Relaxed structures: Cu3Sn with Al on 1 of 10 Sn sites

The cell and atoms relaxed within their starting symmetry. The learned potential PET-MAD chose the sites of any additives.

The crystal (AlCu30Sn9), relaxed in r2SCAN:
{"group": "Amm2", "cell": {"a": 4.282, "b": 5.419, "c": 47.686}, "sites": [["Al", "2a", 0, 0, 0.3661], ["Cu", "2a", 0, 0, 0.569], ["Cu", "2a", 0, 0, 0.6708], ["Cu", "2a", 0, 0, 0.7732], ["Cu", "2a", 0, 0, 0.8692], ["Cu", "2a", 0, 0, 0.9678], ["Cu", "2b", 0.5, 0, 0.0288], ["Cu", "2b", 0.5, 0, 0.1295], ["Cu", "2b", 0.5, 0, 0.2311], ["Cu", "2b", 0.5, 0, 0.3344], ["Cu", "2b", 0.5, 0, 0.4295], ["Cu", "4d", 0, 0.2378, 0.3187], ["Cu", "4d", 0, 0.238, 0.0142], ["Cu", "4d", 0, 0.2389, 0.4131], ["Cu", "4d", 0, 0.2467, 0.2164], ["Cu", "4d", 0, 0.2482, 0.1153], ["Cu", "4e", 0.5, 0.2358, 0.3826], ["Cu", "4e", 0.5, 0.2375, 0.9827], ["Cu", "4e", 0.5, 0.2448, 0.584], ["Cu", "4e", 0.5, 0.2467, 0.6854], ["Cu", "4e", 0.5, 0.2484, 0.2865], ["Sn", "2a", 0, 0, 0.0654], ["Sn", "2a", 0, 0, 0.166], ["Sn", "2a", 0, 0, 0.2673], ["Sn", "2a", 0, 0, 0.4644], ["Sn", "2b", 0.5, 0, 0.5332], ["Sn", "2b", 0.5, 0, 0.6347], ["Sn", "2b", 0.5, 0, 0.7359], ["Sn", "2b", 0.5, 0, 0.8349], ["Sn", "2b", 0.5, 0, 0.9311]]}
